Relaxed point defects in Cu2ZnGeTe3S (Cm)

Each is one defect in a periodic cell, named by the atoms that it adds and removes. Nearby atoms may have rearranged, and its site needn't be the most stable one. Unless it was free, the lattice is the bulk crystal's, which may come from another functional.

One interstitial Be atom (BeCu24Ge12S12Te36Zn12, charge +1, atomic moments summing to 0.7 μB), loosely relaxed in r2SCAN+rVV10:
97
Lattice="-0.0569 12.3944 -5.7782 -8.071 0 11.5635 8.2984 0 11.5494" pbc="T T T"
S -0.04 12.392 -4.432
Ge -1.914 12.384 -3.043
Te -2.017 10.273 -1.534
Te 2.034 10.313 -1.515
Cu -0.001 1.679 -0.179
Cu -0.026 6.38 -0.005
Cu 0.002 10.076 -0.005
Te 0.079 4.054 1.089
Te 0.088 12.378 1.142
S -3.776 12.384 1.156
S -0.002 8.234 1.288
Zn -2.133 4.139 2.602
Zn 1.933 8.25 2.644
Ge 2.21 4.121 2.665
Ge -1.84 8.251 2.711
Zn -2.032 12.388 2.687
Ge 2.156 12.392 2.712
Te -1.955 2.1 4.245
Te -6.006 10.371 4.246
Te 2.086 2.077 4.263
Te -1.987 6.174 4.275
Te 2.065 6.182 4.265
Te -1.986 10.321 4.302
Te 2.081 10.31 4.283
Te 6.082 10.375 4.284
Cu 4.135 1.892 5.74
Cu -3.967 1.881 5.75
Cu 0.057 2.289 5.787
Cu 0.045 5.976 5.797
Cu -4.019 6.41 5.789
Cu 4.101 6.415 5.781
Cu -4.014 10.105 5.821
Cu 0.052 10.541 5.811
Cu 4.066 10.12 5.867
S 3.964 0.003 6.969
Te -3.932 4.128 6.97
Te 4.227 4.131 6.963
Te 0.14 8.255 6.976
Te 4.208 12.381 7.022
S 0.055 4.128 7.087
S 4.101 8.246 7.107
S -4.025 8.251 7.091
Ge -5.623 0.008 8.283
Zn 5.734 0.001 8.359
Zn -6.167 4.127 8.449
Zn 6.111 8.238 8.362
Ge -5.903 8.269 8.447
Ge -1.788 4.133 8.501
Zn 1.981 4.144 8.452
Ge 6.408 4.148 8.451
Zn -2.087 8.262 8.461
Ge 2.256 8.276 8.541
Zn -6.125 12.391 8.455
Te -5.964 2.033 10.032
Te -6.056 6.212 10.048
Te 6.141 2.026 10.058
Te -1.935 2.06 10.082
Te 2.134 2.072 10.074
Te -1.941 6.2 10.089
Te 2.144 6.191 10.096
Te 6.224 6.199 10.052
Te -1.918 10.325 10.087
Te 2.134 10.356 10.146
Cu -4.01 5.98 11.548
Cu -3.994 10.504 11.532
Cu 4.261 10.494 11.515
Cu 0.099 1.855 11.594
Cu -3.965 2.289 11.601
Cu 4.196 5.968 11.582
Cu 0.102 6.412 11.59
Cu 4.127 2.245 11.65
Cu 0.083 10.165 11.671
Te -3.862 0 12.748
Te -3.889 8.257 12.741
Te 4.304 8.251 12.744
Te 0.187 4.132 12.775
S 0.107 -0.001 12.876
S -3.989 4.147 12.865
S 4.167 4.123 12.885
S 0.127 8.266 12.876
Zn -2.058 4.134 14.245
Ge -1.724 8.245 14.249
Zn 2.069 8.262 14.236
Ge -1.731 0.001 14.293
Zn 2.004 -0.001 14.279
Ge 2.321 4.113 14.32
Te 2.205 2.033 15.925
Te -1.862 2.077 15.867
Te -1.903 6.21 15.872
Te 2.216 6.202 15.869
Cu 0.179 10.726 17.137
Cu 0.162 6.005 17.346
Cu 0.146 2.239 17.439
Te 0.259 8.342 18.425
S 0.185 4.148 18.635
Te 0.08 0.005 18.765
Be -0.109 0.011 21.283

One interstitial Cl atom (ClCu12Ge6S6Te18Zn6, charge -1), relaxed in r2SCAN+rVV10:
49
Lattice="4.0355 -8.263 -5.7818 4.1492 -8.263 5.7747 -8.1847 -8.263 0.0071" pbc="T T T"
S -0.056 -12.388 -4.564
S -4.053 -16.503 -4.4
Zn 1.915 -12.426 -3.336
Ge -1.8 -12.499 -3.036
Ge 2.271 -8.286 -3.05
Zn -2.227 -16.522 -2.921
Te 1.929 -10.45 -1.669
Te 6.278 -14.547 -1.616
Te 2.103 -14.405 -1.561
Te -6.167 -10.25 -1.579
Te 2.003 -18.583 -1.487
Te -2.05 -10.364 -1.492
Te 2.087 -6.27 -1.38
Te -2.027 -6.194 -1.435
Te -2.097 -18.622 -1.314
Te -2.008 -14.471 -1.279
Cu 3.941 -11.246 -0.347
Cu 4.206 -14.233 -0.143
Cu -4.149 -10.432 -0.059
Cu 0.043 -22.952 0.049
Cu 0.178 -14.711 0.043
Cu -4.099 -6 0.008
Cu 3.939 -18.722 0.134
Cu 0.027 -18.406 0.085
Cu -4.133 -13.998 0.091
Cu -0.075 -10.181 0.06
Cu -0.014 -6.459 0.071
Cu 0.059 -1.79 0.059
Te -3.278 -16.257 0.883
Te 0.208 -4.136 1.15
Te 0.118 -20.7 1.248
Te 4.276 -16.459 1.196
Te 0.122 -12.447 1.238
Te -4.176 -8.226 1.235
S 0.365 -16.557 1.329
S 4.191 -12.6 1.406
S -4.051 -12.203 1.353
Cl 2.585 -9.772 1.428
S -0.246 -8.292 1.356
Ge -1.514 -16.423 2.657
Zn 6.131 -12.453 2.74
Zn -2.101 -12.392 2.671
Ge -2.051 -8.254 2.737
Zn 2.181 -16.531 2.773
Ge -5.881 -12.345 2.759
Ge 2.288 -12.337 2.79
Zn 1.497 -8.439 2.917
Te -1.96 -14.441 4.297
Te 2.043 -10.405 4.602

One interstitial Cl atom (ClCu12Ge6S6Te18Zn6, charge +1), loosely relaxed in r2SCAN+rVV10:
49
Lattice="4.0355 -8.263 -5.7818 4.1492 -8.263 5.7747 -8.1847 -8.263 0.0071" pbc="T T T"
S -4.103 -16.539 -4.415
S -0.107 -12.437 -4.394
Zn 1.892 -12.353 -3.122
Zn -2.218 -16.602 -3.036
Ge -1.958 -12.351 -3.026
Ge 2.248 -8.249 -3.023
Te -6.241 -10.221 -1.589
Te 2.023 -18.569 -1.464
Te -1.895 -14.485 -1.457
Te 6.257 -14.529 -1.508
Te 2.141 -14.422 -1.512
Te 1.983 -10.32 -1.467
Te -2.053 -18.665 -1.397
Te -2.062 -10.314 -1.434
Te -2.002 -6.226 -1.376
Te 2.08 -6.158 -1.448
Cu 4.013 -11.122 -0.268
Cu -4.038 -13.807 -0.135
Cu -4.205 -10.448 -0.096
Cu 4.193 -14.294 -0.028
Cu -4.085 -5.974 0.047
Cu -0.032 -1.837 0.041
Cu 0.094 -22.979 0.052
Cu 0.014 -18.367 0.062
Cu 0.188 -14.665 0.052
Cu -0.053 -10.131 0.091
Cu 0.062 -6.418 0.097
Cu 3.94 -18.835 0.194
Te -3.366 -16.089 0.664
Te 0.075 -20.689 1.198
Te 4.248 -16.531 1.232
Te 0.103 -12.407 1.231
Te -4.109 -8.249 1.211
Te 0.12 -4.122 1.204
S 0.26 -16.52 1.323
S 4.077 -12.567 1.404
S -4.084 -12.185 1.358
S -0.132 -8.278 1.362
Cl 3.304 -9.383 1.948
Ge -1.613 -16.404 2.635
Ge -5.926 -12.417 2.74
Zn -2.135 -12.354 2.684
Zn 6.045 -12.378 2.678
Ge -1.988 -8.251 2.743
Zn 2.1 -16.507 2.751
Ge 2.216 -12.448 2.81
Zn 1.472 -8.375 2.992
Te -1.939 -14.419 4.284
Te 1.966 -10.474 4.55

One interstitial Cl atom (ClCu12Ge6S6Te18Zn6, atomic moments summing to 0.7 μB), loosely relaxed in r2SCAN+rVV10:
49
Lattice="4.0355 -8.263 -5.7818 4.1492 -8.263 5.7747 -8.1847 -8.263 0.0071" pbc="T T T"
S -0.062 -12.457 -4.463
S -4.079 -16.533 -4.412
Zn 1.907 -12.395 -3.182
Ge -1.896 -12.411 -3.053
Zn -2.216 -16.562 -2.987
Ge 2.261 -8.275 -3.032
Te 6.283 -14.565 -1.58
Te -6.243 -10.266 -1.598
Te 2.003 -18.588 -1.476
Te 2.128 -14.449 -1.533
Te 1.967 -10.373 -1.519
Te -2.064 -10.34 -1.469
Te -2.078 -18.663 -1.383
Te -1.924 -14.46 -1.393
Te -2.015 -6.236 -1.408
Te 2.067 -6.202 -1.44
Cu 3.99 -11.184 -0.291
Cu 4.217 -14.33 -0.105
Cu -4.081 -13.823 -0.117
Cu -4.202 -10.457 -0.108
Cu 0.081 -22.979 0.038
Cu -4.095 -6.016 0.02
Cu -0.024 -1.827 0.042
Cu 0.002 -18.385 0.055
Cu 0.194 -14.689 0.055
Cu -0.069 -10.158 0.066
Cu 0.026 -6.443 0.086
Cu 3.903 -18.824 0.195
Te -3.309 -16.115 0.661
Te 0.084 -20.697 1.196
Te 4.256 -16.537 1.215
Te 0.138 -12.421 1.231
Te -4.131 -8.261 1.217
Te 0.149 -4.137 1.185
S 0.267 -16.546 1.326
S 4.121 -12.638 1.37
S -4.064 -12.188 1.35
S -0.145 -8.304 1.352
Cl 3.122 -9.59 1.792
Ge -1.635 -16.454 2.616
Zn 2.107 -16.53 2.746
Ge -5.903 -12.403 2.737
Zn -2.109 -12.374 2.669
Zn 6.065 -12.425 2.663
Ge -1.993 -8.277 2.724
Ge 2.264 -12.419 2.815
Zn 1.501 -8.446 2.958
Te -1.945 -14.45 4.263
Te 1.952 -10.477 4.604

One interstitial Mg atom (Cu12Ge6MgS6Te18Zn6), loosely relaxed in r2SCAN+rVV10:
49
Lattice="4.0355 -8.263 -5.7818 4.1492 -8.263 5.7747 -8.1847 -8.263 0.0071" pbc="T T T"
S -4.081 -16.521 -4.482
S -0.136 -12.417 -4.44
Zn 1.87 -12.361 -3.193
Ge 2.238 -8.264 -3.061
Zn -2.203 -16.527 -3.036
Ge -1.953 -12.426 -2.995
Te 2.104 -18.658 -1.577
Te 2.119 -14.416 -1.592
Te -6.085 -10.283 -1.597
Te 2.024 -10.359 -1.535
Te 2.027 -6.18 -1.515
Te -2.049 -18.553 -1.363
Te -2.052 -14.491 -1.374
Te 6.11 -14.445 -1.442
Te -2.076 -10.361 -1.421
Te -2.078 -6.142 -1.422
Cu 0.119 -14.653 -0.07
Cu 0.093 -22.87 0.036
Cu 0.105 -18.378 -0.034
Cu 4.02 -10.525 0.04
Cu -0.004 -10.142 0.008
Cu -0.01 -6.422 0.001
Cu -4.18 -5.979 0.032
Cu 0.075 -1.894 0.034
Cu 4.033 -18.801 0.091
Cu 4.05 -14.264 0.068
Cu -4.16 -14.244 0.053
Cu -4.152 -10.546 0.051
S 0.644 -16.504 1.103
Te 0.071 -20.63 1.222
Te 4.254 -16.533 1.233
Te 0.104 -12.417 1.163
Te -4.117 -8.263 1.186
Te 3.742 -8.26 1.217
Te 0.111 -4.156 1.187
S -4.132 -12.389 1.329
S 4.054 -12.389 1.309
S -0.206 -8.28 1.261
Ge -1.506 -16.593 2.089
Zn -2.163 -12.452 2.618
Zn 1.595 -8.257 2.643
Ge 2.226 -12.392 2.709
Zn 5.99 -12.396 2.665
Ge -1.993 -8.28 2.713
Zn 2.146 -16.522 2.818
Ge -5.942 -12.343 2.766
Mg -3.965 -16.528 3.978
Te -1.931 -14.542 4.137
Te 2.058 -10.322 4.347

One interstitial Mg atom (Cu24Ge12MgS12Te36Zn12, charge +2), relaxed in r2SCAN+rVV10:
97
Lattice="-0.0569 12.3944 -5.7782 -8.071 0 11.5635 8.2984 0 11.5494" pbc="T T T"
Te -2.019 10.313 -1.526
Te 2.037 10.341 -1.52
Cu -0.011 6.471 -0.038
Cu 0.008 10.112 -0.008
Cu -0.023 1.974 0.079
Te 0.095 4.217 1.193
S 0.004 0.002 1.268
S -0.006 8.282 1.295
Zn -2.176 4.168 2.649
Zn 1.935 8.261 2.647
Ge -1.884 0.014 2.709
Ge 2.266 4.146 2.704
Ge -1.85 8.274 2.706
Te -1.965 2.106 4.258
Te 2.085 2.071 4.259
Te -1.992 6.207 4.286
Te 2.081 6.211 4.281
Te -6.048 10.319 4.267
Te -1.999 10.347 4.282
Te 2.073 10.324 4.275
Te 6.114 10.292 4.291
Cu -4.01 1.887 5.735
Cu 4.134 1.872 5.74
Cu 0.059 2.299 5.782
Cu 0.047 5.991 5.789
Cu -4.034 6.419 5.781
Cu 4.12 6.423 5.776
Cu -4.018 10.118 5.809
Cu 4.068 10.122 5.832
Cu 0.039 10.55 5.789
Te 0.154 0.005 6.928
Te 4.229 4.135 6.933
S -3.885 0.006 6.964
S 4.064 0.006 7.005
Te -3.931 4.136 6.951
Te 0.14 8.269 6.955
S 0.049 4.141 7.071
S -4.016 8.263 7.075
S 4.121 8.258 7.086
Ge -5.652 0.006 8.397
Zn -2.019 0.01 8.438
Zn 5.828 -0.001 8.441
Zn 1.988 4.145 8.42
Zn -6.167 4.185 8.405
Ge 6.401 4.177 8.425
Zn -2.078 8.27 8.445
Zn 6.073 8.256 8.408
Ge 2.256 0.008 8.489
Ge -1.789 4.147 8.488
Ge -5.85 8.268 8.48
Ge 2.272 8.269 8.496
Te -5.995 2.086 10.05
Te -1.941 2.071 10.055
Te 2.134 2.088 10.054
Te 6.181 2.111 10.059
Te -6.023 6.207 10.065
Te -1.943 6.212 10.064
Te 2.149 6.192 10.058
Te 6.227 6.209 10.059
Te -1.923 10.335 10.069
Te 2.15 10.351 10.068
Cu 0.106 6.415 11.549
Cu -3.988 10.531 11.53
Cu 4.235 10.523 11.501
Cu 0.1 1.854 11.56
Cu -3.963 2.289 11.589
Cu 4.135 2.279 11.603
Cu -3.981 5.982 11.566
Cu 4.188 5.985 11.561
Cu 0.111 10.135 11.58
Te -3.865 0.005 12.742
Te 4.267 0.005 12.742
Te 0.199 4.137 12.726
Te -3.897 8.267 12.728
Te 4.304 8.269 12.721
S 0.105 0.008 12.848
S 0.123 8.266 12.834
Te 0.254 12.393 12.814
S -3.966 4.142 12.861
S 4.18 4.143 12.858
Zn -6.086 0.006 14.202
Zn 2.026 0.001 14.215
Zn -2.017 4.124 14.212
Ge -1.724 8.223 14.217
Zn 2.056 8.219 14.175
Ge -1.722 0.004 14.273
Ge 2.332 4.13 14.264
Te 2.213 2.054 15.839
Te -1.9 6.195 15.842
Te 2.22 6.206 15.837
Te -1.87 2.07 15.85
Cu 0.165 5.932 17.288
Cu 0.172 2.254 17.353
Cu 0.143 10.425 17.414
Te 0.272 8.18 18.528
S 0.188 4.118 18.617
Mg 0.157 0.001 21.528

One interstitial Mg atom (Cu24Ge12MgS12Te36Zn12, charge +1, atomic moments summing to 0.7 μB), relaxed in r2SCAN+rVV10:
97
Lattice="-0.0569 12.3944 -5.7782 -8.071 0 11.5635 8.2984 0 11.5494" pbc="T T T"
Te -1.985 10.304 -1.556
Te 2.045 10.344 -1.531
Cu 0.005 6.48 -0.046
Cu 0.023 10.12 -0.009
Cu -0.003 1.967 0.062
Te 0.103 4.225 1.177
S 0.012 0.004 1.253
S 0.003 8.288 1.292
Zn -2.144 4.187 2.621
Zn 1.94 8.268 2.648
Ge -1.862 0.012 2.695
Ge 2.264 4.15 2.697
Ge -1.843 8.283 2.705
Te -1.931 2.121 4.216
Te 2.095 2.072 4.25
Te -1.992 6.212 4.284
Te 2.087 6.215 4.28
Te -6.048 10.319 4.276
Te 2.088 10.33 4.278
Te 6.121 10.32 4.288
Te -1.995 10.353 4.287
Cu -3.963 1.909 5.702
Cu 4.143 1.879 5.737
Cu 0.068 2.302 5.777
Cu 0.05 5.992 5.786
Cu -4.039 6.413 5.776
Cu 4.128 6.423 5.777
Cu -4.022 10.116 5.81
Cu 4.085 10.119 5.832
Cu 0.048 10.551 5.788
S -3.678 0.011 6.857
Te 0.192 0.011 6.926
Te 4.242 4.137 6.94
S 4.056 0.01 6.996
Te -3.931 4.136 6.953
Te 0.147 8.27 6.959
S 0.057 4.143 7.07
S -4.03 8.255 7.069
S 4.124 8.257 7.091
Ge -5.57 -0.001 8.25
Zn -1.965 0.009 8.432
Zn 5.873 0.005 8.373
Zn -6.176 4.14 8.426
Zn 1.999 4.14 8.419
Ge 6.41 4.157 8.441
Zn 6.079 8.235 8.41
Zn -2.095 8.262 8.425
Ge 2.278 0.01 8.483
Ge -1.786 4.141 8.485
Ge -5.865 8.266 8.474
Ge 2.277 8.276 8.505
Te -1.929 10.319 10.043
Te -5.986 2.08 10.051
Te -1.935 2.068 10.06
Te 2.151 2.085 10.057
Te 6.19 2.088 10.064
Te -6.019 6.202 10.051
Te -1.933 6.212 10.061
Te 2.155 6.189 10.059
Te 6.232 6.197 10.067
Te 2.158 10.355 10.09
Cu -3.981 10.533 11.526
Cu 4.276 10.507 11.475
Cu 0.11 1.851 11.558
Cu -3.962 2.297 11.588
Cu 4.155 2.282 11.607
Cu -3.98 5.998 11.555
Cu 4.191 5.99 11.568
Cu 0.112 6.413 11.554
Cu 0.095 10.128 11.571
Te -3.863 0.008 12.725
Te 4.278 0.003 12.744
Te 0.208 4.131 12.733
Te -3.892 8.274 12.731
Te 4.308 8.273 12.726
S 0.12 8.266 12.835
Te 0.089 12.392 12.792
S 0.114 0.007 12.853
S 4.187 4.145 12.864
S -3.969 4.157 12.851
Zn -6.089 0.008 14.187
Zn 2.038 -0.001 14.224
Zn -2.027 4.132 14.2
Ge -1.721 8.242 14.23
Zn 2.051 8.261 14.193
Ge -1.727 0.004 14.265
Ge 2.34 4.122 14.276
Te -1.871 2.084 15.828
Te -1.895 6.197 15.839
Te 2.222 6.209 15.824
Te 2.223 2.045 15.86
Cu 0.163 2.263 17.346
Cu 0.173 5.935 17.285
Cu 0.157 10.435 17.399
Te 0.259 8.181 18.524
S 0.187 4.121 18.615
Mg 0.25 0.003 21.455

One interstitial Ni atom (Cu12Ge6NiS6Te18Zn6, charge +2), loosely relaxed in r2SCAN+rVV10:
49
Lattice="4.0355 -8.263 -5.7818 4.1492 -8.263 5.7747 -8.1847 -8.263 0.0071" pbc="T T T"
S -0.044 -12.408 -4.453
S 4.011 -8.244 -4.481
Zn -2.219 -16.462 -3.183
Ge -1.903 -12.389 -3.055
Zn 1.882 -12.362 -3.098
Ge 2.174 -8.24 -3.064
Te -1.901 -18.523 -1.572
Te 2.089 -18.596 -1.511
Te -2.032 -14.479 -1.489
Te 6.179 -14.483 -1.523
Te 2.065 -14.42 -1.473
Te -6.109 -10.328 -1.453
Te -2.014 -10.318 -1.495
Te 2.113 -10.307 -1.471
Te -2.046 -6.188 -1.491
Te 2.046 -6.179 -1.496
Cu 4.288 -10.522 -0.133
Cu 0.017 -22.923 0.002
Cu 0.073 -18.379 0.021
Cu 0.016 -14.691 0.003
Cu -4.099 -14.26 -0.026
Cu 4.14 -14.234 -0.031
Cu -4.05 -10.594 0.016
Cu 0.04 -10.128 0
Cu 0.002 -6.416 -0.003
Cu -4.082 -5.983 0.026
Cu 0.015 -1.842 0.036
Cu 4.017 -18.764 0.122
Te -4.014 -8.287 1.15
Te 0.131 -20.659 1.172
Te -4.008 -16.587 1.227
Te 4.16 -16.483 1.209
Te -0.084 -12.416 1.155
S 4.361 -12.363 1.162
Te 0.032 -4.138 1.157
S 0.001 -16.528 1.297
S -4.15 -12.442 1.316
S -0.062 -8.266 1.28
Ni 3.327 -10.742 2.105
Zn 1.822 -8.265 2.635
Zn 1.904 -16.524 2.668
Ge -6.011 -12.396 2.692
Zn -2.259 -12.401 2.675
Zn 6.127 -12.37 2.66
Ge -1.901 -8.227 2.718
Ge -1.82 -16.519 2.754
Ge 1.933 -12.376 2.778
Te -1.969 -14.433 4.304
Te 2.078 -10.235 4.352

One interstitial Ni atom (Cu12Ge6NiS6Te18Zn6), loosely relaxed in r2SCAN+rVV10:
49
Lattice="4.0355 -8.263 -5.7818 4.1492 -8.263 5.7747 -8.1847 -8.263 0.0071" pbc="T T T"
S -3.847 -16.521 -4.464
S -0.077 -12.436 -4.492
Zn 1.883 -12.385 -3.155
Ge -1.924 -12.416 -3.1
Ge 2.247 -8.264 -3.075
Zn -1.987 -16.539 -2.991
Te -6.141 -10.339 -1.558
Te -2.063 -18.635 -1.466
Te 2 -18.595 -1.546
Te -2.053 -14.433 -1.461
Te 2.02 -14.447 -1.536
Te -2.047 -10.331 -1.531
Te 2.022 -10.33 -1.519
Te -2.039 -6.165 -1.512
Te 2.013 -6.197 -1.504
Te 6.096 -14.517 -1.444
Cu 0.046 -22.962 -0.047
Cu 3.97 -18.855 0.02
Cu -0.02 -18.385 -0.002
Cu 0.002 -14.652 0.006
Cu 4.003 -14.261 0.026
Cu -4.14 -14.24 -0.008
Cu 4.043 -10.555 -0.007
Cu -4.109 -10.547 -0.049
Cu -0.024 -10.103 -0.016
Cu -0.024 -6.403 0.013
Cu -4.117 -5.992 -0.04
Cu 0.039 -1.833 -0.024
Ni 6.515 -16.515 0.422
Te 0.08 -20.682 1.141
Te -3.978 -8.276 1.139
Te 4.074 -16.559 1.189
Te -4.068 -16.533 1.152
Te 0.113 -12.376 1.164
Te 0.086 -4.124 1.166
S -0.041 -16.523 1.263
S -4.079 -12.381 1.259
S 4.101 -12.407 1.273
S -0.003 -8.265 1.282
Zn -2.14 -12.375 2.589
Zn 6.039 -12.426 2.615
Ge -1.905 -16.523 2.664
Zn 1.767 -16.498 2.723
Ge -5.912 -12.43 2.702
Ge 2.275 -12.326 2.716
Ge -1.844 -8.258 2.678
Zn 1.908 -8.272 2.654
Te -1.989 -14.439 4.213
Te 2.045 -10.253 4.387

One interstitial Ni atom (Cu12Ge6NiS6Te18Zn6, charge +1, atomic moments summing to 0.9 μB), relaxed in r2SCAN+rVV10:
49
Lattice="4.0355 -8.263 -5.7818 4.1492 -8.263 5.7747 -8.1847 -8.263 0.0071" pbc="T T T"
S -0.035 -12.403 -4.454
S 4.011 -8.246 -4.473
Zn -2.207 -16.479 -3.181
Ge -1.892 -12.391 -3.062
Zn 1.895 -12.375 -3.097
Ge 2.175 -8.249 -3.058
Te -1.915 -18.538 -1.577
Te 2.082 -18.582 -1.517
Te -2.043 -14.476 -1.5
Te 6.166 -14.467 -1.538
Te 2.049 -14.433 -1.473
Te -6.114 -10.327 -1.463
Te -2.025 -10.324 -1.491
Te 2.094 -10.315 -1.476
Te -2.059 -6.179 -1.488
Te 2.035 -6.181 -1.494
Cu 4.259 -10.525 -0.141
Cu -0.01 -22.931 0.01
Cu 0.061 -18.375 0.018
Cu -0.006 -14.694 0.001
Cu -4.109 -14.249 -0.028
Cu 4.121 -14.235 -0.04
Cu -4.063 -10.587 0.015
Cu 0.025 -10.129 0.002
Cu -0.01 -6.409 -0.006
Cu -4.095 -5.977 0.028
Cu 0.011 -1.835 0.03
Cu 3.998 -18.764 0.125
Te -4.001 -8.279 1.149
Te 0.143 -20.657 1.17
Te -3.987 -16.582 1.216
Te 4.161 -16.479 1.212
Te -0.076 -12.417 1.164
S 4.368 -12.364 1.164
Te 0.044 -4.131 1.155
S 0.011 -16.529 1.303
S -4.135 -12.434 1.313
S -0.042 -8.261 1.276
Ni 3.351 -10.736 2.154
Zn 6.138 -12.379 2.648
Zn 1.852 -8.266 2.631
Ge -1.804 -16.516 2.75
Zn 1.923 -16.523 2.673
Ge -5.992 -12.395 2.689
Zn -2.247 -12.407 2.69
Ge -1.876 -8.229 2.711
Ge 1.961 -12.378 2.77
Te -1.989 -14.447 4.319
Te 2.063 -10.232 4.362

One interstitial Fe atom (Cu12FeGe6S6Te18Zn6, charge +2, atomic moments summing to 3.7 μB), loosely relaxed in r2SCAN+rVV10:
49
Lattice="4.0355 -8.263 -5.7818 4.1492 -8.263 5.7747 -8.1847 -8.263 0.0071" pbc="T T T"
S -4.127 -16.522 -4.414
S -0.077 -12.417 -4.447
Zn -2.177 -16.53 -3.064
Zn 1.892 -12.356 -3.139
Ge -1.923 -12.429 -3.047
Ge 2.196 -8.261 -3.015
Te 2.12 -14.435 -1.552
Te -6.101 -10.295 -1.557
Te 2.117 -18.615 -1.534
Te 6.094 -14.423 -1.485
Te -2.079 -10.35 -1.5
Te 2.064 -10.331 -1.469
Te -2.079 -6.175 -1.485
Te -2.017 -18.59 -1.445
Te -2.007 -14.48 -1.441
Te 2.072 -6.199 -1.449
Cu 0.021 -22.975 0.004
Cu 0.078 -18.419 -0.042
Cu 0.101 -14.677 -0.044
Cu -4.067 -14.247 0.041
Cu -4.111 -10.539 0.017
Cu 4.104 -10.522 0.031
Cu -0.029 -10.16 -0.037
Cu -0.024 -6.385 -0.031
Cu -4.133 -5.977 0.014
Cu 0.04 -1.793 -0.007
Cu 4.053 -18.796 0.103
Cu 4.057 -14.26 0.081
Te 0.089 -12.419 1.147
Te 0.085 -4.11 1.135
Te 0.093 -20.69 1.166
S 0.206 -16.549 1.201
Te 4.219 -16.528 1.222
Te -4.054 -8.265 1.175
S -0.123 -8.274 1.209
Te -3.933 -16.526 1.262
S -4.089 -12.384 1.306
S 4.119 -12.382 1.313
Ge -1.621 -16.527 2.579
Zn -2.14 -12.393 2.625
Zn 1.605 -8.275 2.641
Zn 2.023 -16.527 2.695
Ge 2.243 -12.43 2.656
Zn 6.056 -12.442 2.664
Ge -5.942 -12.331 2.672
Ge -1.923 -8.268 2.701
Fe 3.746 -8.249 3.944
Te -1.975 -14.494 4.228
Te 2.065 -10.353 4.327

One interstitial Fe atom (Cu12FeGe6S6Te18Zn6, charge +4, atomic moments summing to 3.8 μB), loosely relaxed in r2SCAN+rVV10:
49
Lattice="4.0355 -8.263 -5.7818 4.1492 -8.263 5.7747 -8.1847 -8.263 0.0071" pbc="T T T"
S -0.097 -12.429 -4.441
S 4.016 -8.265 -4.448
Zn -2.221 -16.503 -3.102
Ge -1.956 -12.412 -3.051
Zn 1.849 -12.359 -3.13
Ge 2.143 -8.247 -3.033
Te -2.017 -18.559 -1.473
Te 2.096 -18.626 -1.534
Te -2.011 -14.484 -1.459
Te 2.105 -14.431 -1.542
Te 6.1 -14.436 -1.479
Te -6.085 -10.29 -1.526
Te -2.035 -10.327 -1.511
Te 2.09 -10.341 -1.474
Te -2.031 -6.185 -1.486
Te 2.105 -6.172 -1.462
Cu 0.056 -18.419 -0.051
Cu 0.047 -22.954 -0.002
Cu 0.082 -14.675 -0.033
Cu -4.052 -14.264 0.048
Cu -4.056 -10.529 0.015
Cu 4.12 -10.524 0.038
Cu 0.005 -10.167 -0.033
Cu 0.026 -6.398 -0.024
Cu -4.081 -5.987 0.019
Cu 0.032 -1.85 0.021
Cu 4.051 -18.824 0.077
Cu 4.055 -14.27 0.063
Te 0.093 -12.424 1.146
Te 0.073 -20.683 1.164
S 0.164 -16.555 1.2
Te 4.182 -16.546 1.194
Te -4.06 -8.274 1.172
S -0.09 -8.286 1.214
Te 0.067 -4.14 1.159
Te -3.953 -16.532 1.269
S -4.097 -12.387 1.287
S 4.118 -12.398 1.306
Ge -1.658 -16.508 2.606
Zn -2.168 -12.377 2.61
Zn 1.983 -16.511 2.672
Ge 2.24 -12.407 2.661
Zn 6.034 -12.408 2.662
Ge -5.953 -12.336 2.68
Ge -1.926 -8.262 2.701
Zn 1.639 -8.264 2.661
Fe 3.837 -8.28 4.039
Te -1.934 -14.457 4.235
Te 2.066 -10.346 4.321

One interstitial Fe atom (Cu12FeGe6S6Te18Zn6, atomic moments summing to 3.7 μB), loosely relaxed in r2SCAN+rVV10:
49
Lattice="4.0355 -8.263 -5.7818 4.1492 -8.263 5.7747 -8.1847 -8.263 0.0071" pbc="T T T"
S -0.128 -12.435 -4.45
S -4.081 -16.521 -4.402
Zn 1.886 -12.353 -3.202
Zn -2.173 -16.534 -3.009
Ge -1.945 -12.43 -3.004
Ge 2.234 -8.258 -3.014
Te 2.112 -18.665 -1.597
Te 2.151 -14.415 -1.608
Te -6.152 -10.182 -1.647
Te 6.136 -14.463 -1.463
Te 2.028 -10.359 -1.497
Te 2.024 -6.177 -1.461
Te -2.035 -18.574 -1.362
Te -2.024 -14.484 -1.364
Te -2.091 -10.367 -1.421
Te -2.096 -6.161 -1.422
Cu 0.157 -14.656 -0.075
Cu 0.121 -18.419 -0.045
Cu -4.217 -10.514 -0.008
Cu -0.023 -10.156 0.023
Cu -0.038 -6.379 0.03
Cu -4.244 -5.987 -0.024
Cu 0.028 -1.775 -0.005
Cu 0.052 -22.943 0.061
Cu 4.018 -18.809 0.096
Cu 4.078 -14.281 0.058
Cu -4.142 -14.244 0.068
Cu 4.036 -10.537 0.058
S 0.664 -16.535 1.075
Te 0.072 -20.667 1.223
Te 4.269 -16.543 1.241
Te 0.106 -12.434 1.179
Te -4.099 -8.257 1.177
Te 0.113 -4.078 1.161
S -4.149 -12.353 1.302
S 4.088 -12.415 1.318
S -0.143 -8.271 1.262
Te 3.898 -8.266 1.257
Ge -1.472 -16.541 2.115
Zn -2.188 -12.467 2.612
Ge 2.246 -12.413 2.711
Zn 6.008 -12.376 2.712
Ge -1.957 -8.28 2.701
Zn 1.649 -8.301 2.658
Zn 2.155 -16.534 2.805
Ge -5.949 -12.343 2.753
Fe 4.002 -8.225 3.913
Te -2.03 -14.584 4.11
Te 2.038 -10.349 4.349
